Relaxed structures from a DFT study of an adatom of S on free-standing monolayer SnS (puckered)

They can include metastable forms and reference structures, such as a clean host or a free molecule. Learned potentials proposed many of the starting structures, and made any amorphous part.

A slab (S51Sn50, charge +1, net moment 1 μB), relaxed in HSE06:
101
Lattice="19.8228 0 0 0 22.1929 0 0 0 19" pbc="T T F"
Sn 3.96 0.031 7.136
Sn 11.898 0.03 7.135
Sn 3.98 4.466 7.134
Sn 7.929 4.462 7.126
Sn 11.878 4.465 7.134
Sn 7.929 13.266 7.141
Sn 3.958 17.703 7.109
Sn 7.928 17.743 7.113
Sn 11.899 17.702 7.108
Sn 15.859 17.677 7.118
Sn 19.82 17.677 7.118
Sn 0.01 22.135 7.097
Sn 15.846 22.134 7.098
Sn 7.929 22.187 7.103
Sn 0.035 4.568 7.157
Sn 15.823 4.568 7.158
Sn 3.953 8.893 7.175
Sn 7.929 8.861 7.161
Sn 11.906 8.89 7.173
Sn 15.865 13.231 7.173
Sn 19.816 13.231 7.174
Sn 3.959 13.27 7.153
Sn 11.898 13.27 7.152
Sn 15.936 8.892 7.354
Sn 19.744 8.891 7.358
S 5.943 2.723 7.508
S 9.915 2.722 7.508
S 1.96 2.755 7.505
S 13.898 2.755 7.505
S 17.841 7.244 7.519
S 5.94 11.534 7.549
S 9.917 11.534 7.548
S 1.979 15.956 7.517
S 5.948 15.996 7.503
S 9.909 15.996 7.503
S 13.879 15.955 7.516
S 17.84 15.961 7.535
S 17.84 20.429 7.514
S 1.965 20.462 7.533
S 5.928 20.464 7.486
S 9.928 20.464 7.486
S 13.891 20.461 7.533
S 17.841 2.797 7.567
S 5.927 7.14 7.552
S 9.93 7.139 7.552
S 1.911 7.166 7.561
S 13.947 7.163 7.56
S 1.97 11.526 7.586
S 13.887 11.526 7.585
S 17.841 11.459 7.641
S 3.946 0.527 9.647
S 7.929 0.473 9.63
S 11.911 0.527 9.647
S 0.006 18.179 9.644
S 3.963 18.215 9.632
S 11.894 18.214 9.632
S 15.851 18.179 9.644
S 7.928 18.252 9.632
S 0.006 0.478 9.668
S 15.851 0.476 9.669
S 0.084 4.88 9.684
S 3.927 4.931 9.668
S 7.929 4.921 9.656
S 11.931 4.93 9.667
S 15.774 4.881 9.684
S 3.953 9.336 9.702
S 7.929 9.329 9.691
S 11.905 9.335 9.701
S -0.001 13.756 9.686
S 3.978 13.782 9.668
S 7.929 13.775 9.657
S 11.879 13.781 9.667
S 15.859 13.756 9.685
Sn 17.839 1.887 9.811
S 0.007 9.369 9.855
S 15.85 9.368 9.852
Sn 5.955 2.218 10.033
Sn 9.902 2.219 10.033
Sn 2.022 2.378 10.048
Sn 13.836 2.377 10.048
Sn 1.987 15.5 10.049
Sn 5.955 15.52 10.035
Sn 9.903 15.52 10.035
Sn 13.87 15.5 10.049
Sn 17.84 19.876 10.039
Sn 5.944 19.986 10.009
Sn 9.913 19.985 10.009
Sn 5.947 6.648 10.074
Sn 9.912 6.647 10.074
Sn 1.963 6.716 10.102
Sn 13.895 6.716 10.102
Sn 1.993 11.102 10.132
Sn 5.948 11.068 10.08
Sn 9.91 11.068 10.079
Sn 13.865 11.101 10.131
Sn 17.84 15.492 10.067
Sn 1.994 19.907 10.051
Sn 13.863 19.906 10.051
Sn 17.839 11.079 10.199
Sn 17.841 5.393 11.2
S 17.843 2.944 11.903

A slab (S51Sn50, charge +1, net moment 1 μB), relaxed in HSE06:
101
Lattice="19.8228 0 0 0 22.1929 0 0 0 19" pbc="T T F"
Sn 3.977 0.006 7.132
Sn 7.929 0.02 7.123
Sn 11.881 0.049 7.134
Sn 7.938 4.421 7.147
Sn 11.92 4.392 7.12
Sn 15.894 4.496 7.124
Sn 7.933 8.825 7.122
Sn 15.868 8.793 7.139
Sn 11.881 8.859 7.121
Sn 0.006 13.239 7.11
Sn 15.863 13.237 7.1
Sn 3.959 13.267 7.107
Sn 7.915 13.305 7.108
Sn 11.895 13.26 7.095
Sn 0.016 17.691 7.097
Sn 15.849 17.697 7.099
Sn 3.96 17.781 7.139
Sn 7.929 17.754 7.106
Sn 11.898 17.792 7.132
Sn 0.028 0.119 7.167
Sn 15.832 0.144 7.18
Sn 3.977 4.515 7.189
Sn 3.942 8.801 7.153
Sn 19.817 8.791 7.17
S 17.888 2.831 7.273
S 5.919 2.721 7.546
S 9.924 2.676 7.535
S 13.937 2.663 7.525
Sn 19.728 4.406 7.541
S 5.938 7.087 7.546
S 9.911 7.097 7.517
S 13.857 7.139 7.539
S 1.987 11.521 7.516
S 5.939 11.547 7.497
S 13.882 11.508 7.487
S 17.845 11.522 7.517
S 9.895 11.567 7.497
S 1.967 16.015 7.535
S 5.93 16.029 7.493
S 9.934 16.031 7.481
S 13.89 16.026 7.527
S 17.842 15.988 7.51
S 1.962 20.496 7.518
S 5.932 20.471 7.512
S 9.909 20.481 7.508
S 13.919 20.536 7.499
S 1.903 2.792 7.571
S 1.941 7.036 7.598
S 17.886 7.01 7.605
S 17.854 20.541 7.579
S 11.909 4.878 9.64
S 7.928 9.33 9.64
S 11.868 9.353 9.645
S 0.005 13.733 9.637
S 15.848 13.736 9.626
S 3.968 13.776 9.631
S 7.926 13.815 9.628
S 11.896 13.763 9.619
S 7.93 18.228 9.632
S 11.922 18.301 9.64
S 0.098 0.466 9.691
S 3.926 0.509 9.659
S 7.921 0.485 9.651
S 11.93 0.484 9.669
S 15.795 0.46 9.7
S 3.962 4.92 9.723
S 7.94 4.891 9.676
S 15.841 4.903 9.687
S 0.002 9.32 9.68
S 3.965 9.319 9.662
S 15.866 9.308 9.65
S 0.012 18.215 9.671
S 15.851 18.228 9.67
S 3.946 18.27 9.654
Sn 17.846 19.625 9.818
S 19.803 4.929 9.963
Sn 9.933 6.623 10.043
Sn 1.984 11.062 10.047
Sn 5.953 11.065 10.023
Sn 9.899 11.084 10.029
Sn 13.868 11.052 10.02
Sn 17.836 11.052 10.049
Sn 17.838 15.429 10.034
Sn 5.945 15.549 10.016
Sn 9.914 15.539 10.001
Sn 13.862 15.46 10.042
Sn 5.957 19.963 10.039
Sn 9.906 19.986 10.032
Sn 13.842 20.149 10.046
Sn 5.955 2.224 10.065
Sn 9.919 2.202 10.064
Sn 1.981 2.274 10.123
Sn 13.911 2.303 10.068
Sn 5.976 6.64 10.083
Sn 13.878 6.624 10.07
Sn 1.996 15.459 10.052
Sn 2.024 20.109 10.058
Sn 2.005 6.686 10.152
Sn 17.752 6.651 10.164
Sn 17.857 0.953 11.218
S 17.869 20.691 11.905

A slab (S51Sn50), relaxed in HSE06:
101
Lattice="19.8228 0 0 0 22.1929 0 0 0 19" pbc="T T F"
Sn 15.953 4.325 7.073
Sn 19.73 4.324 7.072
Sn 3.939 4.39 7.099
Sn 7.929 4.417 7.121
Sn 11.918 4.391 7.099
Sn 7.928 8.845 7.121
Sn 15.867 8.821 7.111
Sn 19.814 8.822 7.112
Sn 3.958 8.868 7.123
Sn 11.9 8.866 7.122
Sn 3.974 0.001 7.165
Sn 11.881 0.004 7.166
Sn 0.004 0.185 7.16
Sn 15.848 0.178 7.159
Sn 0.001 13.288 7.16
Sn 3.964 13.325 7.169
Sn 11.893 13.322 7.167
Sn 15.856 13.287 7.159
Sn 7.929 13.374 7.181
Sn 0.01 17.753 7.182
Sn 3.958 17.827 7.22
Sn 7.929 17.775 7.194
Sn 11.898 17.825 7.218
Sn 15.845 17.752 7.182
Sn 7.928 22.17 7.159
S 17.843 2.62 7.404
S 1.967 2.618 7.503
S 13.891 2.621 7.502
S 5.942 2.685 7.516
S 9.914 2.685 7.516
S 1.997 7.14 7.494
S 5.942 7.114 7.488
S 9.914 7.114 7.488
S 13.86 7.138 7.493
S 17.841 7.085 7.5
S 1.987 11.572 7.531
S 5.955 11.621 7.54
S 9.902 11.619 7.539
S 13.87 11.57 7.53
S 17.84 11.569 7.533
S 17.839 16.039 7.579
S 1.956 16.067 7.608
S 5.922 16.053 7.571
S 9.936 16.052 7.57
S 13.9 16.065 7.607
S 5.955 20.438 7.578
S 9.903 20.44 7.577
S 1.968 20.508 7.553
S 13.887 20.509 7.553
S 17.84 20.569 7.604
S 0.007 4.854 9.614
S 3.943 4.885 9.611
S 7.928 4.91 9.639
S 11.913 4.886 9.61
S 15.852 4.854 9.615
S 0.001 9.319 9.636
S 3.983 9.35 9.646
S 7.928 9.334 9.64
S 11.875 9.348 9.646
S 15.856 9.317 9.635
S 0.104 0.442 9.683
S 15.752 0.445 9.681
S 3.957 0.496 9.688
S 7.928 0.499 9.67
S 11.9 0.497 9.689
S 0.001 13.761 9.689
S 3.955 13.802 9.696
S 7.929 13.849 9.705
S 11.903 13.8 9.694
S 15.856 13.76 9.688
S 7.93 18.221 9.722
S 3.944 18.297 9.731
S 11.914 18.299 9.729
S 15.86 18.284 9.748
S 19.818 18.284 9.748
Sn 17.839 19.713 9.868
Sn 5.948 2.232 10.046
Sn 9.909 2.232 10.046
Sn 1.967 2.305 10.045
Sn 13.89 2.308 10.045
Sn 17.841 6.538 10.025
Sn 1.929 6.602 10.01
Sn 5.925 6.63 10.007
Sn 9.932 6.631 10.006
Sn 13.929 6.602 10.01
Sn 1.978 11.046 10.046
Sn 13.88 11.044 10.045
Sn 17.84 11.027 10.049
Sn 5.952 11.074 10.048
Sn 9.905 11.072 10.048
Sn 1.986 15.485 10.112
Sn 13.87 15.483 10.112
Sn 17.839 15.456 10.091
Sn 5.941 15.571 10.086
Sn 9.918 15.571 10.086
Sn 5.956 19.98 10.103
Sn 9.902 19.981 10.103
Sn 2.023 20.175 10.092
Sn 13.835 20.176 10.093
Sn 17.839 1.076 11.106
S 17.839 20.837 11.928

A slab (S51Sn50, charge +1, net moment 1 μB), relaxed in HSE06:
101
Lattice="19.8228 0 0 0 22.1929 0 0 0 19" pbc="T T F"
Sn 3.976 0.045 7.126
Sn 7.931 0.014 7.115
Sn 11.885 0 7.126
Sn 3.939 4.388 7.104
Sn 7.924 4.418 7.132
Sn 19.789 4.493 7.107
Sn 7.927 8.826 7.114
Sn 11.919 8.798 7.146
Sn 19.815 8.796 7.128
Sn 3.978 8.861 7.112
Sn 15.854 13.243 7.112
Sn 19.821 13.239 7.101
Sn 3.967 13.261 7.095
Sn 7.946 13.304 7.109
Sn 11.901 13.269 7.11
Sn 0.011 17.693 7.103
Sn 15.843 17.688 7.104
Sn 3.961 17.788 7.132
Sn 7.931 17.754 7.108
Sn 11.9 17.78 7.143
Sn 0.023 0.143 7.178
Sn 15.836 0.113 7.164
S 17.794 2.826 7.245
Sn 11.886 4.512 7.177
Sn 15.864 8.791 7.16
S 1.923 2.66 7.511
S 5.936 2.673 7.52
S 9.942 2.719 7.532
Sn 15.956 4.401 7.528
S 2.003 7.141 7.526
S 5.949 7.097 7.503
S 9.923 7.084 7.532
S 1.979 11.509 7.484
S 9.921 11.547 7.495
S 13.873 11.523 7.515
S 17.837 11.524 7.515
S 5.966 11.565 7.495
S 1.97 16.021 7.531
S 5.926 16.03 7.484
S 9.93 16.029 7.498
S 13.891 16.013 7.541
S 17.841 15.984 7.515
S 1.939 20.535 7.495
S 5.95 20.477 7.503
S 9.927 20.467 7.509
S 13.9 20.491 7.517
S 13.961 2.788 7.558
S 13.921 7.033 7.588
S 17.798 7.011 7.589
S 17.831 20.535 7.579
S 7.938 0.488 9.641
S 3.95 4.877 9.623
S 3.992 9.348 9.636
S 7.933 9.322 9.633
S 19.817 9.305 9.641
S 0.012 13.731 9.63
S 15.854 13.73 9.642
S 3.965 13.759 9.621
S 7.934 13.812 9.63
S 11.891 13.773 9.635
S 7.93 18.23 9.634
S 3.938 18.303 9.64
S 0.065 0.464 9.697
S 3.929 0.487 9.66
S 11.935 0.51 9.651
S 15.762 0.468 9.685
S 0.015 4.899 9.67
S 7.92 4.889 9.661
S 11.899 4.915 9.71
S 11.894 9.312 9.656
S 15.859 9.315 9.673
S 0.009 18.227 9.673
S 15.847 18.212 9.677
S 11.914 18.272 9.658
Sn 17.837 19.623 9.82
Sn 5.94 2.205 10.05
S 15.883 4.924 9.951
Sn 5.927 6.622 10.029
Sn 1.992 11.048 10.016
Sn 17.847 11.047 10.045
Sn 5.961 11.076 10.026
Sn 9.908 11.057 10.02
Sn 13.877 11.056 10.043
Sn 17.844 15.424 10.038
Sn 1.999 15.454 10.044
Sn 5.946 15.535 10.003
Sn 9.915 15.546 10.02
Sn 5.953 19.988 10.028
Sn 9.903 19.966 10.037
Sn 2.02 20.15 10.042
Sn 9.905 2.226 10.052
Sn 1.95 2.307 10.055
Sn 13.879 2.276 10.113
Sn 1.98 6.62 10.056
Sn 9.887 6.637 10.07
Sn 13.858 6.681 10.141
Sn 17.932 6.652 10.149
Sn 13.862 15.455 10.058
Sn 13.839 20.11 10.058
Sn 17.825 0.954 11.214
S 17.822 20.694 11.905

A slab (S51Sn50, charge -1, net moment 1 μB), relaxed in HSE06:
101
Lattice="19.8228 0 0 0 22.1929 0 0 0 19" pbc="T T F"
Sn 7.929 4.403 7.133
Sn 7.93 8.859 7.135
Sn 7.929 22.147 7.144
Sn 3.932 0.028 7.194
Sn 11.925 0.027 7.195
Sn 15.889 0.022 7.246
Sn 19.789 0.022 7.246
Sn 3.96 4.411 7.154
Sn 11.899 4.411 7.154
Sn 0.043 4.584 7.162
Sn 15.816 4.581 7.163
Sn 3.932 8.881 7.166
Sn 11.927 8.879 7.165
Sn 3.912 13.287 7.184
Sn 7.929 13.293 7.155
Sn 11.945 13.287 7.183
Sn 15.889 13.267 7.246
Sn 19.791 13.267 7.245
Sn 3.923 17.741 7.192
Sn 11.934 17.741 7.193
Sn 15.878 17.732 7.24
Sn 19.802 17.732 7.24
Sn 7.929 17.777 7.167
Sn 16.025 8.705 7.326
Sn 19.655 8.706 7.327
S 1.989 2.679 7.532
S 5.952 2.666 7.512
S 9.905 2.666 7.513
S 13.868 2.678 7.534
S 5.94 7.133 7.502
S 9.918 7.132 7.503
S 5.941 11.564 7.518
S 9.917 11.563 7.518
S 5.93 16.038 7.528
S 9.926 16.038 7.529
S 5.923 20.435 7.521
S 9.934 20.434 7.522
S 17.842 2.819 7.618
S 1.975 7.097 7.56
S 13.884 7.095 7.56
S 1.966 11.533 7.584
S 13.892 11.532 7.583
S 1.966 15.977 7.585
S 13.891 15.977 7.586
S 17.84 15.974 7.619
S 17.84 20.43 7.629
S 1.923 20.49 7.61
S 13.934 20.489 7.611
S 17.841 11.514 7.661
S 17.841 6.918 7.949
S 7.929 4.892 9.644
S 7.928 0.416 9.663
S 3.977 0.48 9.698
S 11.88 0.48 9.698
S 0.219 4.804 9.666
S 15.64 4.805 9.667
S 4.006 4.879 9.677
S 11.852 4.879 9.678
S 3.982 9.326 9.683
S 7.929 9.315 9.66
S 11.875 9.325 9.682
S 3.99 13.771 9.699
S 7.928 13.783 9.668
S 11.867 13.77 9.698
S 3.958 18.229 9.711
S 7.928 18.236 9.684
S 11.898 18.229 9.711
S 15.877 0.544 9.808
S 19.803 0.545 9.808
S 0.023 9.312 9.814
S 15.835 9.311 9.814
S 0.014 13.766 9.762
S 15.843 13.765 9.762
S 0.011 18.202 9.761
S 15.847 18.202 9.761
Sn 17.84 2.018 9.917
Sn 5.969 2.209 10.037
Sn 9.888 2.208 10.038
Sn 5.986 6.675 10.02
Sn 9.872 6.674 10.021
Sn 5.966 11.098 10.036
Sn 9.891 11.098 10.036
Sn 5.958 15.55 10.043
Sn 9.899 15.549 10.043
Sn 5.963 20.016 10.045
Sn 9.894 20.016 10.045
Sn 2.06 2.392 10.084
Sn 13.798 2.39 10.086
Sn 2.062 6.674 10.079
Sn 13.796 6.674 10.079
Sn 1.988 11.055 10.105
Sn 13.87 11.053 10.104
Sn 2.013 15.497 10.103
Sn 13.844 15.497 10.104
Sn 17.84 15.473 10.136
Sn 2.011 19.944 10.115
Sn 13.845 19.944 10.116
Sn 17.84 19.896 10.143
Sn 17.84 11.002 10.183
Sn 17.841 5.764 10.753
S 17.841 3.295 11.867

A slab (S51Sn50, charge -1, net moment 1 μB), relaxed in HSE06:
101
Lattice="19.8228 0 0 0 22.1929 0 0 0 19" pbc="T T F"
Sn 15.944 4.285 6.932
Sn 19.737 4.286 6.933
Sn 15.916 0.072 6.951
Sn 19.767 0.072 6.952
Sn 3.922 4.384 7.05
Sn 11.937 4.384 7.049
S 17.841 2.569 7.123
Sn 7.929 4.42 7.066
Sn 15.868 8.843 7.055
Sn 19.814 8.842 7.056
Sn 3.953 8.875 7.092
Sn 7.929 8.858 7.104
Sn 11.907 8.875 7.091
Sn 0.002 13.323 7.101
Sn 3.966 13.33 7.117
Sn 11.892 13.33 7.117
Sn 15.858 13.323 7.101
Sn 7.929 13.35 7.128
Sn 7.929 17.743 7.104
Sn 0.007 17.779 7.099
Sn 3.96 17.787 7.112
Sn 11.899 17.787 7.113
Sn 15.853 17.779 7.1
S 17.841 20.49 7.087
Sn 3.941 22.15 7.056
Sn 11.917 22.149 7.056
Sn 7.929 22.16 7.075
S 1.969 2.613 7.393
S 13.89 2.612 7.393
S 5.942 2.689 7.43
S 9.917 2.689 7.429
S 1.989 7.145 7.43
S 13.87 7.145 7.43
S 17.841 7.111 7.41
S 1.973 20.438 7.428
S 13.885 20.437 7.428
S 5.939 7.125 7.452
S 9.92 7.125 7.451
S 1.985 11.588 7.474
S 5.95 11.6 7.491
S 9.909 11.6 7.49
S 13.874 11.588 7.473
S 17.841 11.594 7.465
S 1.973 16.04 7.491
S 5.943 16.014 7.485
S 9.916 16.014 7.485
S 13.886 16.04 7.49
S 17.841 16.037 7.476
S 5.953 20.428 7.469
S 9.905 20.427 7.469
S 0.006 0.311 9.521
S 15.854 0.312 9.52
S 15.878 4.813 9.481
S 19.803 4.813 9.482
S 3.939 0.476 9.569
S 7.93 0.486 9.58
S 11.92 0.475 9.569
S 3.93 4.866 9.564
S 7.93 4.902 9.584
S 11.929 4.867 9.563
S 7.929 9.341 9.62
S 15.864 9.339 9.576
S 19.818 9.338 9.576
S 3.966 9.352 9.611
S 11.893 9.352 9.611
S 0.001 13.803 9.618
S 3.954 13.814 9.635
S 7.93 13.822 9.644
S 11.905 13.814 9.634
S 15.858 13.804 9.618
S 3.96 18.248 9.618
S 7.93 18.222 9.622
S 11.899 18.248 9.619
S 15.877 18.274 9.637
S 19.804 18.276 9.637
Sn 17.841 19.952 9.746
Sn 1.873 2.177 9.912
Sn 5.924 2.202 9.948
Sn 9.936 2.202 9.947
Sn 13.986 2.176 9.912
Sn 17.841 6.499 9.918
Sn 1.895 6.556 9.929
Sn 13.964 6.556 9.929
Sn 5.913 6.608 9.958
Sn 9.947 6.609 9.958
Sn 1.966 11.066 9.983
Sn 5.943 11.081 9.998
Sn 9.916 11.081 9.998
Sn 13.893 11.067 9.983
Sn 17.841 11.057 9.975
Sn 1.979 15.548 10.005
Sn 13.88 15.548 10.004
Sn 17.841 15.533 9.993
Sn 5.941 15.563 10.004
Sn 9.918 15.563 10.003
Sn 5.937 19.96 9.989
Sn 9.922 19.961 9.989
Sn 1.953 20.083 9.974
Sn 13.906 20.082 9.975
Sn 17.841 0.991 11.132
S 17.84 20.87 12.068

A slab (S51Sn50, charge -2), relaxed in HSE06:
101
Lattice="19.8228 0 0 0 22.1929 0 0 0 19" pbc="T T F"
S 17.841 20.471 6.737
Sn 15.955 -0.001 6.883
Sn 19.726 0 6.885
Sn 15.939 4.248 6.891
Sn 19.741 4.248 6.891
S 17.84 2.53 7.033
Sn 3.903 4.374 7.04
Sn 7.929 4.421 7.047
Sn 11.955 4.374 7.04
Sn 3.94 8.872 7.048
Sn 11.918 8.871 7.049
Sn 15.874 8.852 7.023
Sn 19.807 8.853 7.022
Sn 3.965 13.321 7.046
Sn 7.929 13.296 7.035
Sn 11.893 13.321 7.047
Sn 7.929 17.704 7.036
Sn 3.968 17.75 7.047
Sn 11.89 17.751 7.047
Sn 3.913 22.107 7.031
Sn 11.946 22.107 7.032
Sn 7.929 22.156 7.045
Sn 7.93 8.858 7.057
Sn 15.861 13.365 7.07
Sn 19.82 13.364 7.07
Sn 0.011 17.807 7.137
Sn 15.848 17.808 7.137
S 1.965 2.603 7.375
S 13.892 2.603 7.375
S 5.938 2.694 7.401
S 9.921 2.694 7.401
S 1.971 7.143 7.39
S 5.927 7.126 7.408
S 9.932 7.125 7.408
S 13.886 7.142 7.392
S 17.84 7.121 7.371
S 5.948 11.55 7.4
S 1.97 11.599 7.412
S 9.91 11.55 7.401
S 13.889 11.6 7.413
S 17.84 11.62 7.422
S 2.011 16.002 7.415
S 5.965 15.968 7.406
S 9.893 15.968 7.406
S 13.847 16.003 7.416
S 1.992 20.363 7.404
S 5.959 20.424 7.424
S 9.899 20.424 7.424
S 13.867 20.363 7.404
S 17.841 16.044 7.461
S 15.892 4.797 9.437
S 19.789 4.798 9.437
S 15.897 0.241 9.491
S 19.784 0.24 9.493
S 3.935 0.457 9.537
S 7.929 0.485 9.548
S 11.923 0.457 9.538
S 3.925 4.879 9.547
S 11.933 4.878 9.548
S 15.869 9.363 9.535
S 19.812 9.363 9.534
S 7.929 13.748 9.548
S 7.929 4.919 9.557
S 7.929 9.339 9.565
S 3.949 9.36 9.558
S 11.909 9.359 9.559
S 0.01 13.831 9.582
S 3.976 13.775 9.552
S 11.882 13.777 9.552
S 15.849 13.832 9.582
S 4.01 18.181 9.557
S 7.929 18.194 9.551
S 11.848 18.181 9.558
S 0.086 18.141 9.671
S 15.773 18.141 9.671
Sn 1.819 2.092 9.881
Sn 14.039 2.091 9.881
Sn 5.906 2.185 9.91
Sn 9.952 2.186 9.909
Sn 1.876 6.546 9.884
Sn 13.982 6.546 9.885
Sn 17.84 6.488 9.871
Sn 5.907 6.627 9.914
Sn 9.951 6.626 9.914
Sn 1.964 11.096 9.921
Sn 5.938 11.095 9.916
Sn 9.921 11.094 9.917
Sn 13.894 11.096 9.922
Sn 17.84 11.088 9.924
Sn 5.945 15.501 9.922
Sn 9.913 15.502 9.922
Sn 1.981 15.591 9.942
Sn 13.878 15.592 9.943
Sn 5.946 19.92 9.933
Sn 9.912 19.92 9.933
Sn 1.964 19.968 9.947
Sn 13.895 19.968 9.948
Sn 17.841 20.048 9.867
Sn 17.841 15.572 9.968
Sn 17.84 1.01 11.182
S 17.838 21.001 12.263

A slab (S51Sn50, charge -2), relaxed in HSE06:
101
Lattice="19.8228 0 0 0 22.1929 0 0 0 19" pbc="T T F"
S 17.84 20.502 6.736
Sn 15.956 0.019 6.881
Sn 19.722 0.022 6.881
Sn 15.94 4.245 6.876
Sn 19.742 4.246 6.875
S 17.842 2.517 6.995
Sn 3.91 4.389 7.025
Sn 7.929 4.43 7.032
Sn 11.95 4.389 7.026
Sn 15.875 8.868 7.026
Sn 19.806 8.868 7.026
Sn 3.907 22.104 7.03
Sn 11.951 22.104 7.03
Sn 7.929 22.157 7.044
Sn 3.939 8.887 7.054
Sn 7.93 8.879 7.063
Sn 11.92 8.888 7.054
Sn 3.965 13.339 7.076
Sn 7.929 13.318 7.068
Sn 11.894 13.34 7.075
Sn 15.863 13.386 7.097
Sn 19.819 13.385 7.097
Sn 7.929 17.716 7.063
Sn 3.966 17.766 7.073
Sn 11.892 17.766 7.073
Sn 0.011 17.816 7.156
Sn 15.848 17.815 7.156
S 1.972 2.62 7.364
S 13.886 2.619 7.365
S 5.94 2.703 7.386
S 9.92 2.703 7.386
S 5.928 7.145 7.405
S 9.931 7.145 7.404
S 17.84 7.135 7.367
S 1.969 7.155 7.384
S 13.89 7.155 7.384
S 1.97 11.617 7.434
S 5.946 11.568 7.423
S 9.912 11.569 7.423
S 13.889 11.618 7.433
S 17.841 11.64 7.44
S 2.009 16.016 7.439
S 5.967 15.981 7.437
S 9.891 15.981 7.438
S 13.849 16.016 7.439
S 1.993 20.361 7.415
S 5.958 20.427 7.434
S 9.9 20.427 7.434
S 13.864 20.359 7.415
S 17.841 16.047 7.484
S 15.895 4.796 9.418
S 19.786 4.796 9.418
S 15.898 0.266 9.486
S 19.783 0.267 9.486
S 3.934 0.473 9.53
S 7.93 0.498 9.542
S 11.924 0.472 9.53
S 3.926 4.888 9.534
S 7.93 4.928 9.542
S 11.933 4.888 9.534
S 15.871 9.37 9.541
S 19.811 9.369 9.541
S 7.93 9.347 9.575
S 3.947 9.361 9.567
S 11.912 9.362 9.567
S 0.009 13.842 9.611
S 3.975 13.79 9.583
S 7.929 13.76 9.583
S 11.883 13.791 9.583
S 15.85 13.842 9.611
S 4.011 18.197 9.583
S 7.929 18.214 9.578
S 11.846 18.196 9.584
S 0.084 18.156 9.689
S 15.775 18.155 9.689
Sn 1.823 2.112 9.873
Sn 14.035 2.11 9.873
Sn 5.907 2.201 9.897
Sn 9.952 2.201 9.896
Sn 1.874 6.548 9.874
Sn 13.985 6.548 9.874
Sn 17.841 6.485 9.862
Sn 5.909 6.634 9.908
Sn 9.951 6.635 9.908
Sn 1.964 11.097 9.938
Sn 5.936 11.096 9.934
Sn 9.923 11.097 9.934
Sn 13.895 11.098 9.938
Sn 17.841 11.094 9.938
Sn 5.944 19.942 9.948
Sn 9.913 19.943 9.947
Sn 17.84 20.072 9.875
Sn 5.945 15.517 9.951
Sn 9.913 15.517 9.952
Sn 1.979 15.604 9.967
Sn 13.88 15.605 9.967
Sn 17.841 15.587 9.992
Sn 1.962 19.986 9.959
Sn 13.896 19.985 9.959
Sn 17.841 1.038 11.175
S 17.841 21.033 12.264

A slab (S51Sn50, charge +2), relaxed in r2SCAN+rVV10:
101
Lattice="19.7938 0 0 0 21.7673 0 0 0 19" pbc="T T F"
S 17.509 3.129 7.033
Sn 7.906 0.019 7.134
Sn 3.961 0.07 7.126
Sn 19.739 4.585 7.14
Sn 7.796 8.692 7.144
Sn 3.924 13.05 7.109
Sn 15.866 13.011 7.123
Sn 19.791 12.982 7.135
Sn 7.888 13.072 7.129
Sn 11.942 13.053 7.111
Sn 15.82 17.347 7.098
Sn 0.001 17.367 7.089
Sn 3.968 17.406 7.126
Sn 7.941 17.423 7.088
Sn 11.896 17.447 7.142
Sn 15.787 0.138 7.179
Sn 0.021 0.166 7.18
Sn 3.91 4.306 7.156
Sn 7.885 4.337 7.176
Sn 11.802 4.469 7.239
Sn 15.979 8.601 7.213
Sn 0.074 8.708 7.239
Sn 3.968 8.704 7.184
Sn 11.645 8.95 7.161
Sn 11.856 21.765 7.165
S 10.018 11.164 7.511
S 5.973 15.627 7.502
S 9.926 15.706 7.543
S 1.913 20.131 7.525
S 1.876 2.62 7.603
S 5.924 2.598 7.614
S 9.913 2.643 7.638
S 14.382 6.405 7.593
S 5.907 6.924 7.629
S 9.849 7.06 7.603
S 17.809 11.244 7.603
S 1.981 11.283 7.616
S 13.878 11.314 7.576
S 5.932 11.372 7.584
S 1.952 15.68 7.571
S 13.869 15.656 7.583
S 17.818 15.657 7.573
S 9.914 20.041 7.565
S 5.922 20.064 7.55
S 13.89 20.085 7.59
S 17.778 20.136 7.589
S 2.024 6.987 7.677
S 13.87 2.755 7.763
S 17.899 6.926 7.789
Sn 15.752 4.36 8.002
S 8.002 13.449 9.649
S 3.964 13.527 9.647
S 11.868 13.482 9.646
S 3.931 17.879 9.639
S 7.908 17.851 9.625
S 0.009 0.45 9.708
S 3.908 0.448 9.677
S 7.918 0.426 9.68
S 11.879 0.428 9.713
S 15.761 0.513 9.716
S 3.951 4.733 9.701
S 0.004 4.773 9.735
S 7.924 4.793 9.712
S 11.968 9.047 9.678
S 15.834 9.099 9.726
S 3.997 9.176 9.717
S 7.89 9.188 9.679
S -0.001 13.446 9.669
S 15.842 13.455 9.666
S 15.815 17.823 9.68
S 0.008 17.863 9.667
S 11.912 17.888 9.675
S 11.854 4.889 9.775
S 0.041 9.164 9.768
Sn 17.798 19.262 9.85
Sn 5.98 15.236 10.046
Sn 1.923 2.26 10.146
Sn 9.905 10.845 10.089
Sn 5.929 10.929 10.145
Sn 13.891 10.866 10.118
Sn 1.984 15.204 10.111
Sn 13.845 15.17 10.119
Sn 17.821 15.151 10.117
Sn 9.928 15.262 10.079
Sn 5.932 19.595 10.084
Sn 9.885 19.574 10.11
Sn 13.834 19.701 10.142
Sn 2.004 19.76 10.087
Sn 5.913 2.14 10.154
Sn 9.852 2.171 10.163
Sn 2.008 6.468 10.207
Sn 5.916 6.483 10.166
Sn 9.841 6.595 10.165
Sn 13.883 6.564 10.21
Sn 2.026 10.899 10.175
Sn 17.83 10.872 10.157
Sn 13.783 2.147 10.316
S 15.964 4.733 10.373
Sn 18.005 6.579 10.364
Sn 17.798 0.96 11.302
S 17.765 20.264 11.967
